Relaxed point defects in Ag2CdSiTe3S (Cm)

Each is one defect in a periodic cell, named by the atoms that it adds and removes. Nearby atoms may have rearranged, and its site needn't be the most stable one. Unless it was free, the lattice is the bulk crystal's, which may come from another functional.

One interstitial Ag atom (Ag13Cd6S6Si6Te18, charge +1), relaxed in r2SCAN+rVV10:
49
Lattice="4.1415 8.7054 -6.119 4.3708 8.7054 6.1323 8.5123 -8.7054 0.0133" pbc="T T T"
S 12.653 -0.005 -4.451
S 8.363 4.342 -4.481
Si 6.604 4.367 -3.251
Si 10.892 -0.009 -3.224
Cd 10.712 4.319 -3.239
Cd 6.449 8.703 -3.167
Te 6.358 2.364 -1.754
Te 6.358 -2.385 -1.732
Te 10.689 -1.987 -1.684
Te 2.253 1.986 -1.75
Te 10.674 1.974 -1.686
Te 6.404 6.323 -1.677
Te 14.895 6.339 -1.7
Te 10.704 6.707 -1.734
Te 10.711 10.682 -1.723
Te 6.406 11.102 -1.684
Ag 8.456 -1.986 -0.056
Ag 8.445 2.003 -0.043
Ag 8.53 6.76 -0.019
Ag 8.533 10.638 -0.023
Ag 8.537 -6.74 0.087
Ag 4.252 -2.433 0.084
Ag 4.267 2.446 0.075
Ag 12.729 2.429 0.053
Ag 4.234 6.324 0.059
Ag 12.731 6.295 0.081
Ag 12.736 11.118 0.082
Ag 8.523 15.443 0.065
Te 8.971 -4.331 1.322
Te 4.635 0.009 1.324
Te 8.969 4.359 1.304
Te 4.759 8.732 1.324
Te 13.276 8.706 1.322
Te 8.964 13.045 1.313
S 8.309 0.004 1.461
S 4.236 4.383 1.627
S 12.742 4.356 1.639
S 8.604 8.705 1.551
Si 6.653 -0.01 2.848
Cd 10.42 -0.003 2.815
Si 6.867 8.709 2.783
Si 2.486 4.34 2.855
Cd 6.58 4.328 2.856
Si 10.98 4.35 2.855
Cd 10.898 8.69 2.875
Cd 6.573 13.089 2.867
Ag 12.822 0.011 4.223
Te 10.765 2.365 4.427
Te 6.615 6.728 4.378

One interstitial Cd atom (Ag12Cd7S6Si6Te18, charge +2), relaxed in r2SCAN+rVV10:
49
Lattice="4.1415 8.7054 -6.119 4.3708 8.7054 6.1323 8.5123 -8.7054 0.0133" pbc="T T T"
S 8.296 4.231 -4.558
S 12.626 0.008 -4.4
Cd 10.652 4.24 -3.325
Si 6.578 4.353 -3.267
Si 10.874 -0.001 -3.172
Cd 6.393 8.7 -3.107
Te 2.204 2.025 -1.875
Te 10.513 6.674 -1.84
Te 10.506 10.659 -1.788
Te 6.377 -2.406 -1.683
Te 10.597 -1.973 -1.653
Te 10.614 1.979 -1.658
Te 6.352 2.395 -1.696
Te 6.404 6.301 -1.668
Te 6.376 11.119 -1.669
Te 14.915 6.312 -1.649
Ag 8.617 -6.907 -0.018
Ag 4.206 -2.543 0.026
Ag 8.424 1.88 0.049
Ag 4.159 2.484 0.002
Ag 4.183 6.294 0.004
Ag 12.576 6.408 -0.028
Ag 12.606 10.957 -0.029
Ag 8.59 15.637 -0.029
Ag 8.427 -1.967 0.118
Ag 12.684 2.448 0.052
Ag 8.488 6.727 0.066
Ag 8.462 10.762 0.099
Te 4.404 -0.017 1.181
Te 4.834 8.719 1.24
Te 8.933 -4.423 1.281
Te 8.917 4.308 1.317
Te 8.937 13.183 1.3
Te 13.208 8.683 1.41
S 8.683 8.732 1.528
S 4.181 4.384 1.609
S 12.666 4.425 1.568
S 8.213 -0.015 1.651
Si 6.362 -0.025 2.721
Si 6.911 8.738 2.691
Si 2.427 4.32 2.82
Cd 6.521 4.353 2.832
Si 10.94 4.378 2.827
Cd 6.513 13.178 2.793
Cd 10.836 8.703 3.002
Cd 12.414 0.007 3.863
Cd 9.09 -0.011 4.108
Te 6.602 6.779 4.31
Te 10.798 2.388 4.465

One interstitial Cd atom (Ag12Cd7S6Si6Te18, charge +1, atomic moments summing to 0.6 μB), relaxed in r2SCAN+rVV10:
49
Lattice="4.1415 8.7054 -6.119 4.3708 8.7054 6.1323 8.5123 -8.7054 0.0133" pbc="T T T"
S 8.302 4.253 -4.55
S 12.571 -0.006 -4.431
Cd 10.651 4.253 -3.302
Si 6.576 4.35 -3.267
Si 10.85 -0.004 -3.162
Cd 6.349 8.621 -3.173
Cd 6.442 0.076 -3.125
Te 2.184 2.026 -1.859
Te 10.518 6.685 -1.811
Te 10.562 10.66 -1.762
Te 6.386 -2.289 -1.678
Te 6.42 2.431 -1.658
Te 14.935 6.2 -1.748
Te 6.334 6.288 -1.676
Te 6.344 10.973 -1.684
Te 10.618 -1.987 -1.64
Te 10.634 1.984 -1.637
Ag 8.517 -6.885 -0.05
Ag 12.673 6.481 -0.094
Ag 12.74 11.003 -0.063
Ag 4.212 -2.528 0.022
Ag 4.18 2.439 -0.048
Ag 8.428 6.788 0.009
Ag 8.449 10.715 0.039
Ag 8.515 15.552 -0.014
Ag 8.449 -1.985 0.129
Ag 8.485 1.906 0.125
Ag 12.695 2.463 0.116
Ag 4.158 6.282 0.106
Te 4.433 -0.019 1.207
Te 8.909 -4.462 1.276
Te 8.912 4.395 1.294
Te 4.796 8.716 1.29
Te 8.931 13.124 1.298
Te 13.173 8.725 1.445
S 12.677 4.515 1.531
S 4.178 4.294 1.607
S 8.647 8.737 1.551
S 8.234 -0.025 1.664
Si 6.881 8.732 2.725
Si 6.398 -0.022 2.751
Si 2.414 4.174 2.819
Cd 6.524 4.349 2.835
Si 10.945 4.525 2.807
Cd 6.497 13.166 2.791
Cd 12.346 -0.031 3.945
Cd 9.251 -0.006 4.087
Te 10.814 2.477 4.316
Te 6.581 6.765 4.334

One interstitial Si atom (Ag12Cd6S6Si7Te18, charge +4), loosely relaxed in r2SCAN+rVV10:
49
Lattice="4.1415 8.7054 -6.119 4.3708 8.7054 6.1323 8.5123 -8.7054 0.0133" pbc="T T T"
S 12.623 -0.001 -4.499
S 8.346 4.33 -4.55
Si 10.85 -0.038 -3.285
Si 6.621 4.391 -3.285
Cd 6.388 8.645 -3.26
Cd 10.614 4.177 -3.249
Cd 2.356 4.311 -3.153
Te 6.255 -2.27 -1.851
Te 6.391 2.408 -1.781
Te 14.919 6.484 -1.79
Te 10.835 6.589 -1.775
Te 10.45 -2.002 -1.745
Te 10.564 1.868 -1.671
Te 6.537 6.339 -1.677
Te 6.263 11.044 -1.706
Te 2.256 1.917 -1.624
Te 10.464 10.55 -1.632
Ag 4.161 6.05 -0.433
Ag 12.564 2.795 -0.154
Ag 12.658 11.253 -0.174
Ag 8.531 -6.872 -0.029
Ag 8.235 -1.951 -0.006
Ag 8.356 1.967 0.03
Ag 8.674 6.801 -0.018
Ag 4.405 2.67 0.067
Ag 8.241 10.658 0.101
Ag 4.446 -2.329 0.242
Ag 8.528 15.432 0.166
Ag 12.672 6.357 0.262
Te 8.798 -4.384 1.201
Te 9.165 4.351 1.189
Te 13.289 8.835 1.203
Te 4.622 0.157 1.321
Te 8.979 13.025 1.286
S 8.325 0.008 1.529
Te 4.67 8.446 1.451
S 8.547 8.708 1.581
S 12.922 4.341 1.684
S 4.049 4.547 1.829
Cd 10.484 0.31 2.811
Si 11.103 4.418 2.809
Cd 10.962 8.795 2.784
Si 10.62 -4.409 2.884
Si 6.653 -0.064 2.866
Si 4.428 6.397 2.933
Si 6.886 8.75 2.874
Cd 7.531 3.962 3.334
Te 6.59 6.574 4.327
Te 10.838 2.505 4.443

One interstitial Si atom (Ag12Cd6S6Si7Te18, charge +2), loosely relaxed in r2SCAN+rVV10:
49
Lattice="4.1415 8.7054 -6.119 4.3708 8.7054 6.1323 8.5123 -8.7054 0.0133" pbc="T T T"
S 12.636 -0.007 -4.499
S 8.335 4.362 -4.474
Cd 10.687 4.288 -3.255
Si 10.889 -0.002 -3.231
Si 6.584 4.364 -3.234
Cd 6.4 8.684 -3.18
Te 6.288 -2.338 -1.752
Te 2.403 2.005 -1.826
Te 14.954 6.297 -1.819
Te 10.741 6.678 -1.754
Te 10.668 -1.976 -1.677
Te 10.732 1.966 -1.674
Te 6.456 2.367 -1.724
Te 6.337 6.332 -1.673
Te 10.75 10.655 -1.748
Te 6.366 11.065 -1.664
Ag 8.665 -6.873 -0.212
Ag 8.414 -2.11 -0.06
Ag 8.527 6.717 -0.118
Ag 8.543 10.557 -0.133
Ag 8.54 1.916 -0.008
Ag 12.815 6.333 0.03
Ag 4.205 -2.424 0.086
Ag 4.369 2.421 0.065
Ag 4.194 6.362 0.112
Ag 12.768 11.145 0.077
Ag 12.741 2.344 0.172
Ag 8.305 15.311 0.255
Te 8.925 -4.496 1.254
Te 4.576 -0.003 1.332
Te 8.918 4.345 1.254
Te 13.285 8.726 1.311
Te 8.964 12.926 1.3
S 8.265 -0.087 1.44
S 8.682 8.657 1.475
S 4.192 4.35 1.595
S 12.711 4.394 1.604
Te 4.738 8.695 1.559
Si 7.007 8.727 2.74
Si 6.607 -0.045 2.822
Si 2.42 4.225 2.782
Cd 6.527 4.28 2.799
Si 10.925 4.429 2.793
Cd 6.544 13.147 2.821
Cd 10.932 8.727 2.875
Cd 10.161 0.096 3.056
Te 6.585 6.759 4.336
Si 4.354 8.442 4.321
Te 10.788 2.479 4.404

One interstitial Si atom (Ag12Cd6S6Si7Te18, charge +3, atomic moments summing to 0.6 μB), loosely relaxed in r2SCAN+rVV10:
49
Lattice="4.1415 8.7054 -6.119 4.3708 8.7054 6.1323 8.5123 -8.7054 0.0133" pbc="T T T"
S 12.619 -0.045 -4.486
S 8.338 4.325 -4.503
Si 10.85 -0.042 -3.272
Si 6.595 4.383 -3.255
Cd 10.624 4.209 -3.219
Cd 2.325 4.306 -3.158
Cd 6.393 8.651 -3.226
Te 6.316 -2.289 -1.833
Te 6.391 2.388 -1.763
Te 14.891 6.461 -1.845
Te 10.488 -2.01 -1.737
Te 10.596 1.882 -1.667
Te 6.462 6.331 -1.653
Te 10.805 6.616 -1.738
Te 10.476 10.577 -1.661
Te 6.319 11.062 -1.719
Te 2.214 1.93 -1.636
Ag 4.137 6.225 -0.208
Ag 12.644 2.569 -0.051
Ag 12.637 11.251 -0.131
Ag 8.479 -6.911 -0.018
Ag 8.295 -1.951 0.012
Ag 8.388 1.976 0.035
Ag 8.607 6.81 -0.038
Ag 8.488 15.465 0.019
Ag 4.352 2.544 0.053
Ag 8.302 10.726 0.13
Ag 4.414 -2.384 0.187
Ag 12.73 6.341 0.222
Te 8.774 -4.411 1.201
Te 9.155 4.372 1.205
Te 13.277 8.818 1.226
Te 4.629 0.078 1.344
Te 8.965 13.098 1.311
Te 4.662 8.655 1.351
S 8.346 0.012 1.538
S 8.536 8.724 1.568
S 12.919 4.321 1.655
S 4.052 4.443 1.738
Cd 10.57 0.286 2.763
Si 2.147 4.278 2.813
Si 11.116 4.41 2.806
Si 4.448 6.397 2.816
Cd 10.926 8.781 2.785
Si 6.674 -0.064 2.869
Si 6.854 8.764 2.851
Cd 7.508 4.06 3.373
Te 10.803 2.494 4.431
Te 6.613 6.642 4.358

One interstitial Si atom (Ag12Cd6S6Si7Te18, charge +1, atomic moments summing to 0.5 μB), loosely relaxed in r2SCAN+rVV10:
49
Lattice="4.1415 8.7054 -6.119 4.3708 8.7054 6.1323 8.5123 -8.7054 0.0133" pbc="T T T"
S 8.303 4.391 -4.453
S 12.634 0.004 -4.434
Cd 10.668 4.262 -3.281
Si 10.896 -0.012 -3.19
Cd 6.656 0.061 -3.226
Si 6.566 4.392 -3.182
Cd 6.313 8.716 -3.041
Te 2.405 1.954 -1.896
Te 15.004 6.42 -1.947
Te 10.832 6.65 -1.769
Te 10.807 10.639 -1.79
Te 6.303 -2.283 -1.711
Te 10.638 -1.996 -1.657
Te 6.519 2.39 -1.675
Te 10.742 1.964 -1.645
Te 6.334 6.333 -1.57
Te 6.388 11.117 -1.568
Ag 8.66 -7.013 -0.318
Ag 8.619 6.769 -0.163
Ag 8.631 10.57 -0.151
Ag 8.419 -2.285 0.026
Ag 4.356 2.369 0.004
Ag 12.979 6.359 -0.003
Ag 4.191 -2.392 0.1
Ag 8.606 1.972 0.086
Ag 12.788 11.173 0.095
Ag 12.735 2.383 0.213
Ag 4.148 6.383 0.177
Ag 8.27 15.28 0.332
Te 8.925 -4.66 1.251
Te 8.891 4.4 1.296
Te 13.327 8.751 1.314
S 8.133 -0.134 1.355
Te 4.452 0.004 1.414
S 8.848 8.681 1.449
Te 8.952 12.909 1.361
S 4.149 4.294 1.572
S 12.666 4.458 1.62
Te 4.508 8.699 1.593
Cd 10.259 0.339 2.609
Si 7.063 8.7 2.592
Si 6.553 -0.075 2.811
Si 2.397 4.239 2.807
Cd 6.452 4.275 2.788
Si 10.895 4.468 2.847
Cd 6.48 13.113 2.855
Si 4.357 8.238 4.247
Te 6.571 6.744 4.278
Te 10.763 2.497 4.398

S in place of one Ag atom (Ag11Cd6S7Si6Te18, charge +1), loosely relaxed in r2SCAN+rVV10:
48
Lattice="4.1415 8.7054 -6.119 4.3708 8.7054 6.1323 8.5123 -8.7054 0.0133" pbc="T T T"
S 12.252 1.628 -5.344
S 8.368 4.347 -4.518
S 12.578 -0.142 -4.325
Si 6.622 4.34 -3.276
Cd 10.684 4.321 -3.232
Si 10.716 -0.073 -3.133
Cd 6.785 8.685 -3.134
Te 1.885 1.955 -1.778
Te 14.943 6.347 -1.765
Te 10.672 6.741 -1.756
Te 10.694 10.709 -1.751
Te 6.394 -2.402 -1.705
Te 10.596 -2.095 -1.679
Te 10.639 1.964 -1.664
Te 6.345 2.38 -1.716
Te 6.393 6.316 -1.707
Te 6.401 11.074 -1.738
Ag 4.004 2.465 -0.179
Ag 4.211 -2.399 0.048
Ag 8.435 1.939 0.031
Ag 12.743 2.398 0.043
Ag 4.186 6.234 0.016
Ag 12.765 6.322 -0.011
Ag 8.495 6.852 -0.02
Ag 8.513 10.68 -0.004
Ag 12.76 11.152 -0.033
Ag 8.565 15.512 -0.049
Ag 8.438 -1.839 0.053
Te 4.806 0.072 1.214
Te 4.741 8.661 1.233
Te 8.958 -4.376 1.299
Te 8.984 4.397 1.262
Te 13.189 8.723 1.322
Te 8.972 13.109 1.301
S 4.235 4.285 1.568
S 12.74 4.377 1.566
S 8.516 8.753 1.591
S 8.582 0.034 1.651
Si 6.786 0.018 2.826
Si 2.508 4.341 2.822
Cd 6.592 4.364 2.821
Si 11 4.36 2.818
Si 6.745 8.757 2.806
Cd 6.576 12.96 2.835
Cd 10.96 0.077 2.916
Cd 10.822 8.685 2.909
Te 6.573 6.745 4.346
Te 10.898 2.44 4.466

Te in place of one Ag atom (Ag11Cd6S6Si6Te19, charge +1), relaxed in r2SCAN+rVV10:
48
Lattice="4.1415 8.7054 -6.119 4.3708 8.7054 6.1323 8.5123 -8.7054 0.0133" pbc="T T T"
S 8.35 4.321 -4.53
S 4.128 8.545 -4.262
Si 6.599 4.331 -3.287
Cd 6.725 8.663 -3.165
Si 10.805 -0.124 -3.123
Cd 10.523 4.226 -3.083
Te 1.942 1.9 -1.822
Te 6.344 -2.373 -1.732
Te 10.632 -2.138 -1.657
Te 6.352 2.371 -1.726
Te 6.399 6.29 -1.711
Te 15.011 6.331 -1.731
Te 10.674 6.72 -1.729
Te 10.654 10.67 -1.747
Te 6.377 11.07 -1.736
Te 10.64 1.866 -1.577
Ag 4.019 2.421 -0.183
Ag 8.408 -1.73 -0.094
Ag 12.789 6.29 -0.056
Ag 4.218 6.188 0.036
Ag 8.495 6.845 -0.041
Ag 8.471 10.673 0
Ag 8.58 15.582 0.009
Ag 4.173 -2.401 0.075
Ag 8.391 1.961 0.06
Ag 12.752 2.407 0.092
Ag 12.621 11.042 0.09
Te 7.94 -6.549 0.597
Te 4.797 0.045 1.216
Te 9.018 4.406 1.232
Te 4.8 8.639 1.194
Te 13.248 8.649 1.337
Te 8.992 13.104 1.251
Te 8.919 -4.017 1.562
S 8.562 0.037 1.646
S 4.3 4.233 1.567
S 12.803 4.393 1.578
S 8.559 8.73 1.56
Si 6.771 -0.017 2.831
Cd 10.996 -0.017 2.824
Cd 6.663 4.328 2.842
Si 11.038 4.447 2.763
Si 6.799 8.697 2.779
Cd 6.659 12.943 2.843
Si 2.623 4.323 2.864
Cd 10.85 8.705 2.876
Te 10.635 2.445 4.281
Te 6.565 6.719 4.34

Ag in place of one S atom (Ag13Cd6S5Si6Te18, charge +1), loosely relaxed in r2SCAN+rVV10:
48
Lattice="4.1415 8.7054 -6.119 4.3708 8.7054 6.1323 8.5123 -8.7054 0.0133" pbc="T T T"
S 8.375 4.37 -4.487
Ag 4.469 7.293 -3.638
Si 10.963 -0.116 -3.326
Si 6.639 4.319 -3.256
Cd 10.664 4.241 -3.105
Cd 6.866 8.797 -3.097
Te 6.351 -2.373 -1.765
Te 10.619 1.837 -1.711
Te 2.357 1.907 -1.677
Te 6.446 2.349 -1.726
Te 6.393 6.314 -1.683
Te 14.809 6.336 -1.716
Te 10.655 6.708 -1.706
Te 10.643 10.693 -1.698
Te 6.352 11.133 -1.687
Te 10.403 -2.002 -1.633
Ag 8.543 -6.316 -0.474
Ag 8.489 15.395 -0.184
Ag 4.059 6.351 -0.05
Ag 4.21 -2.45 0.026
Ag 12.621 2.418 0.008
Ag 8.521 6.882 0.026
Ag 8.459 10.715 0.017
Ag 8.499 1.887 0.072
Ag 4.38 2.47 0.14
Ag 12.672 6.291 0.109
Ag 12.665 11.11 0.117
Ag 8.257 -1.999 0.194
Te 4.858 -0.019 1.249
Te 8.918 4.387 1.21
Te 4.749 8.722 1.26
Te 13.277 8.7 1.28
Te 8.873 -4.408 1.404
Te 8.9 13.156 1.403
S 12.694 4.312 1.622
S 4.21 4.444 1.611
S 8.508 8.784 1.605
S 8.536 -0.01 1.666
Cd 6.579 4.322 2.84
Si 2.462 4.37 2.839
Si 10.908 4.362 2.809
Si 6.745 8.693 2.821
Cd 10.893 8.69 2.825
Si 6.794 -0.01 2.896
Cd 10.92 -0.011 2.865
Cd 6.429 13.024 3.017
Te 10.603 2.379 4.339
Te 6.562 6.709 4.364

Ag in place of one S atom (Ag13Cd6S5Si6Te18, charge -1), loosely relaxed in r2SCAN+rVV10:
48
Lattice="4.1415 8.7054 -6.119 4.3708 8.7054 6.1323 8.5123 -8.7054 0.0133" pbc="T T T"
Ag 5.483 7.292 -5.566
S 8.27 4.394 -4.597
Ag 12.487 0.236 -4.098
Cd 6.64 8.707 -3.412
Cd 10.566 4.217 -3.292
Si 6.566 4.41 -3.284
Si 10.403 -0.016 -3.129
Te 10.688 6.622 -1.786
Te 6.337 -2.395 -1.673
Te 6.372 2.432 -1.732
Te 6.418 6.391 -1.713
Te 10.712 10.638 -1.696
Te 6.403 10.998 -1.695
Te 10.384 -2.041 -1.579
Te 10.335 2.01 -1.574
Te 15.141 6.22 -1.607
Ag 4.101 2.461 -0.2
Ag 4.035 -2.358 -0.114
Ag 12.609 2.426 -0.111
Ag 4.141 6.232 -0.1
Ag 12.846 6.326 -0.089
Ag 12.903 11.095 -0.052
Ag 8.56 6.758 -0.019
Ag 8.523 10.884 0.048
Ag 8.325 -2.214 0.276
Ag 8.326 1.901 0.288
Ag 1.555 1.414 0.423
Te 4.919 0.038 1.224
Te 4.567 8.696 1.166
Te 8.952 13.366 1.25
Te 8.863 -4.742 1.326
Te 8.861 4.384 1.39
Te 12.822 8.695 1.376
S 8.406 8.783 1.44
S 4.061 4.296 1.546
S 12.571 4.365 1.531
S 8.604 -0.129 1.697
Cd 14.953 4.638 2.647
Si 6.635 8.747 2.632
Cd 6.384 4.208 2.784
Si 6.815 -0.06 2.865
Si 2.347 4.301 2.877
Si 10.908 4.304 2.912
Cd 10.527 8.696 2.945
Cd 10.903 -0.036 3.058
Te 6.451 10.838 4.002
Te 6.385 6.732 4.111
Te 11.061 2.39 4.547

Ag in place of one S atom (Ag13Cd6S5Si6Te18, charge -3), relaxed in r2SCAN+rVV10:
48
Lattice="4.1415 8.7054 -6.119 4.3708 8.7054 6.1323 8.5123 -8.7054 0.0133" pbc="T T T"
Ag 5.432 7.273 -5.659
Ag 12.049 0.357 -4.831
S 8.225 4.382 -4.578
Cd 6.063 8.778 -3.487
Cd 10.568 4.213 -3.329
Si 6.509 4.384 -3.271
Si 10.468 -0.069 -3.159
Te 6.338 6.425 -1.776
Te 10.791 6.658 -1.802
Te 6.392 2.391 -1.717
Te 10.882 10.713 -1.677
Te 6.43 10.962 -1.69
Te 6.312 -2.621 -1.606
Te 10.42 1.977 -1.608
Te 15.217 6.18 -1.551
Te 10.412 -2.042 -1.549
Ag 8.544 6.898 -0.244
Ag 4.045 -2.326 -0.077
Ag 12.65 2.503 -0.092
Ag 12.928 6.434 -0.06
Ag 4.236 2.318 0.002
Ag 4.166 6.262 -0.038
Ag 8.625 10.896 -0.026
Ag 13.058 10.988 0.048
Ag 1.539 1.431 0.19
Ag 8.281 -2.085 0.273
Ag 8.401 2.039 0.294
Te 8.792 4.585 1.243
Te 4.508 8.75 1.2
Te 8.923 13.37 1.221
Te 8.929 -4.62 1.339
Te 4.759 -0.004 1.445
S 8.415 8.792 1.391
S 12.542 4.438 1.474
S 4.068 4.306 1.582
Te 12.675 8.648 1.571
S 8.653 -0.013 1.722
Cd 14.822 4.717 2.553
Si 6.636 8.795 2.584
Cd 6.447 4.224 2.683
Si 6.834 -0.001 2.858
Si 10.83 3.939 2.902
Si 2.365 4.29 2.926
Cd 10.372 8.506 3.138
Cd 10.919 -0.013 3.241
Te 6.762 10.915 3.901
Te 6.451 6.771 4.062
Te 11.444 1.843 5.228

Ag in place of one Te atom (Ag13Cd6S6Si6Te17, charge +1), loosely relaxed in r2SCAN+rVV10:
48
Lattice="4.1415 8.7054 -6.119 4.3708 8.7054 6.1323 8.5123 -8.7054 0.0133" pbc="T T T"
S 12.563 0.064 -4.553
S 8.382 4.273 -4.524
Si 10.797 0.266 -3.325
Si 6.604 4.327 -3.314
Cd 10.819 4.316 -3.293
Cd 6.363 8.616 -3.307
Cd 2.262 4.583 -3.09
Ag 9.457 2.056 -2.396
Te 6.62 2.247 -1.817
Te 10.573 6.678 -1.762
Te 6.143 11.026 -1.83
Te 6.38 -2.356 -1.692
Te 10.724 -1.672 -1.652
Te 2.252 2.062 -1.732
Te 6.38 6.265 -1.725
Te 14.969 6.255 -1.709
Te 10.588 10.69 -1.693
Ag 12.678 5.998 -0.211
Ag 8.535 -6.761 -0.067
Ag 8.262 10.703 -0.123
Ag 8.505 -1.88 -0.035
Ag 4.394 2.351 -0.03
Ag 4.218 6.195 0.028
Ag 8.431 6.842 0.014
Ag 8.517 15.504 0.035
Ag 4.233 -2.461 0.053
Ag 12.667 10.941 0.111
Ag 8.434 2.039 0.264
Ag 13.134 2.499 0.423
Te 8.979 -4.323 1.214
Te 13.214 8.471 1.174
Te 4.66 -0.029 1.325
Te 9.024 4.43 1.308
Te 4.663 8.655 1.33
Te 8.928 13.049 1.316
S 8.436 8.801 1.548
S 8.457 -0.014 1.646
S 4.238 4.28 1.605
S 12.783 4.5 1.776
Cd 10.81 8.542 2.677
Si 2.452 4.319 2.795
Si 6.683 0.003 2.864
Cd 10.797 -0.022 2.947
Si 10.99 4.347 2.939
Cd 6.599 4.363 2.891
Si 6.728 8.763 2.855
Te 6.549 6.771 4.408
Te 10.727 2.365 4.458

Ag in place of one Te atom (Ag13Cd6S6Si6Te17, charge -1), loosely relaxed in r2SCAN+rVV10:
48
Lattice="4.1415 8.7054 -6.119 4.3708 8.7054 6.1323 8.5123 -8.7054 0.0133" pbc="T T T"
S 4.147 8.277 -4.738
S 8.362 4.378 -4.444
Si 11.067 -0.094 -3.259
Cd 6.331 8.58 -3.311
Si 6.612 4.294 -3.215
Cd 2.231 4.251 -3.083
Cd 10.649 4.323 -2.953
Ag 11.671 1.876 -2.11
Te 14.839 6.248 -1.781
Te 10.627 -2.058 -1.679
Te 6.063 10.975 -1.734
Te 6.4 -2.355 -1.605
Te 2.216 1.856 -1.626
Te 6.748 2.319 -1.624
Te 6.363 6.257 -1.642
Te 10.655 6.858 -1.645
Te 10.583 10.721 -1.618
Ag 9.373 2.843 -0.935
Ag 11.892 3.841 -0.418
Ag 8.495 15.008 -0.154
Ag 4.449 2.373 -0.091
Ag 8.237 10.465 -0.123
Ag 8.529 -6.975 0.136
Ag 4.21 -2.372 0.118
Ag 12.781 6.436 0.132
Ag 8.468 6.591 0.128
Ag 12.721 11.155 0.051
Ag 8.497 -1.863 0.161
Ag 4.15 6.37 0.15
Te 8.772 -4.427 1.296
Te 4.675 8.866 1.258
Te 4.67 0.04 1.394
Te 13.285 8.762 1.406
Te 8.939 12.795 1.41
Te 8.922 4.214 1.475
S 8.423 0.188 1.594
S 4.08 4.279 1.586
S 8.444 8.653 1.627
S 12.736 4.398 1.808
Cd 10.759 -0.002 2.839
Si 2.3 4.238 2.793
Si 6.664 8.659 2.832
Si 6.742 0.077 2.891
Cd 6.392 4.295 2.875
Cd 10.85 8.652 2.887
Si 10.969 4.352 3.006
Te 6.567 6.665 4.363
Te 10.817 2.332 4.518

Ag in place of one Te atom (Ag13Cd6S6Si6Te17, charge -3), loosely relaxed in r2SCAN+rVV10:
48
Lattice="4.1415 8.7054 -6.119 4.3708 8.7054 6.1323 8.5123 -8.7054 0.0133" pbc="T T T"
S 4.215 8.402 -4.738
S 8.439 4.295 -4.332
Si 11.068 -0.12 -3.315
Si 6.636 4.311 -3.187
Cd 6.286 8.649 -3.176
Cd 10.797 3.884 -2.82
Te 10.616 -2.211 -1.865
Te 14.912 6.398 -1.841
Te 10.658 6.657 -1.841
Te 2.308 1.679 -1.708
Te 6.127 11.114 -1.69
Ag 11.48 1.472 -1.624
Te 6.692 2.316 -1.612
Te 6.351 6.275 -1.567
Te 10.605 10.628 -1.6
Te 6.417 -2.285 -1.548
Ag 9.23 2.806 -0.751
Ag 8.582 15.18 -0.225
Ag 11.766 3.593 -0.123
Ag 8.248 10.478 -0.062
Ag 8.639 -6.872 0.027
Ag 4.384 2.455 -0.043
Ag 12.735 6.33 -0.05
Ag 8.578 6.72 0.036
Ag 8.617 -1.882 0.111
Ag 4.024 6.553 0.141
Ag 12.73 11.142 0.093
Ag 4.283 -2.443 0.291
Te 12.535 0.547 0.778
Te 8.832 -4.39 1.344
Te 13.343 8.682 1.295
Te 4.548 0.075 1.418
Te 9.016 12.898 1.359
S 8.25 0.206 1.496
Te 8.89 4.354 1.543
S 4.162 4.422 1.569
S 8.685 8.67 1.628
S 12.73 4.56 1.879
Si 6.675 8.475 2.566
Cd 10.575 0.129 2.673
Si 2.393 4.333 2.794
Cd 10.968 8.66 2.821
Si 6.64 0.009 2.864
Cd 6.392 4.293 3.028
Cd 6.668 12.742 3.014
Si 10.958 4.43 3.057
Te 10.811 2.372 4.523
Te 6.763 6.624 4.465

Ag in place of one Cd atom (Ag13Cd5S6Si6Te18, charge -1), relaxed in r2SCAN+rVV10:
48
Lattice="4.1415 8.7054 -6.119 4.3708 8.7054 6.1323 8.5123 -8.7054 0.0133" pbc="T T T"
S 12.614 0.006 -4.473
S 8.359 4.343 -4.493
Si 10.864 -0.002 -3.281
Ag 6.474 8.684 -3.303
Cd 10.707 4.343 -3.237
Si 6.613 4.366 -3.229
Te 6.397 6.372 -1.761
Te 6.407 11.02 -1.775
Te 6.388 -2.379 -1.704
Te 10.665 -1.984 -1.72
Te 2.135 1.98 -1.723
Te 10.666 1.97 -1.704
Te 6.383 2.367 -1.706
Te 14.937 6.332 -1.691
Te 10.66 6.727 -1.72
Te 10.657 10.68 -1.72
Ag 8.487 -1.922 0.011
Ag 8.481 1.936 0.012
Ag 4.206 2.404 0.044
Ag 12.791 2.462 -0.004
Ag 4.262 6.266 0.001
Ag 12.743 6.287 0.019
Ag 8.445 6.773 -0.005
Ag 8.448 10.643 0.007
Ag 12.723 11.134 0.021
Ag 8.471 -6.781 0.059
Ag 4.215 -2.405 0.056
Ag 8.482 15.495 0.06
Te 8.961 -4.337 1.323
Te 4.714 0.002 1.316
Te 8.96 4.365 1.308
Te 4.697 8.718 1.298
Te 13.183 8.714 1.328
Te 8.979 13.049 1.31
S 8.499 0.007 1.617
S 4.204 4.36 1.621
S 12.733 4.362 1.63
S 8.464 8.706 1.612
Si 6.718 -0.004 2.826
Cd 10.832 -0.013 2.887
Si 2.464 4.325 2.889
Cd 6.554 4.342 2.87
Si 10.979 4.353 2.867
Si 6.715 8.701 2.856
Cd 10.802 8.702 2.901
Cd 6.589 13.052 2.869
Te 10.78 2.37 4.412
Te 6.516 6.721 4.407
